Na4Be4As3P (Imm2)

This crystal was built from NaBeP (P63/mmc; itself a constructed crystal) by replacing 75% of the P by As in an ordered pattern.

The DFT code relaxed the cell in r2SCAN, with the DFT code's soft PAW datasets, plane waves to 500 eV, Gaussian smearing of 0.02 eV. A copy was also relaxed with the hybrid HSE06 and PBEsol.

Computing times, on virtual CPUs of a shared AMD EPYC server
Method | k-points | One run
r2SCAN | 7×7×7 | 2.4 min on 1 CPU
PBEsol | 7×7×7 | 89 s on 1 CPU
HSE06 | 4×4×4 | 1.9 min on 2 CPUs
One run is the wall time to compute the 12-atom cell from scratch, at fixed geometry with those k-points, plus any analysis of its bands, orbitals and charges, which differs between methods. Semilocal runs correct the energies, forces and stresses of HSE06 for a coarse k-mesh, and a single run's time leaves them out.

The formation energy's elemental references include orthorhombic P. The HSE06 k-mesh is coarse, which can put its gap about 0.05 eV off.

The crystal is orthorhombic (Imm2). Its primitive cell in POSCAR format:
Na4Be4As3P
1.0
1.8902 3.2739 0
5.6705 -3.2739 0
-3.7803 0 -8.8517
Be Na As P
4 4 3 1
Direct
0.375 0.7009 0.75
0.875 0.2161 0.75
0.1252 0.7918 0.2504
0.6248 0.2914 0.2496
0.9989 0.9979 0.9978
0.4993 0.5002 0.9987
0.7511 0.75 0.5022
0.2507 0.2515 0.5013
0.1252 0.4584 0.2503
0.6248 0.958 0.2497
0.375 0.0418 0.75
0.875 0.5418 0.75

At 0 K, r2SCAN finds no imaginary vibration at the zone centre. Its r2SCAN energy of mixing from NaBeP and NaBeAs in the P63/mmc structure is +3 meV/atom.

Property | r2SCAN | HSE06 | PBEsol
Band gap (eV) | 1.58 | 1.89 | 1.16
Formation energy (eV/atom) | −0.546 | −0.502 | −0.393
Volume per atom (Å³) | 18.26 | 18.33 | 18.09
Mean static permittivity | 10.8 | n/a | n/a
Bulk modulus (GPa) | n/a | 49 | 48
Harmonic-mean hole mass (m_e) | 0.35 | 0.35 | 0.34

In r2SCAN the gap is indirect; the valence edge is mainly As p; the conduction edge is mainly Na s and Be p.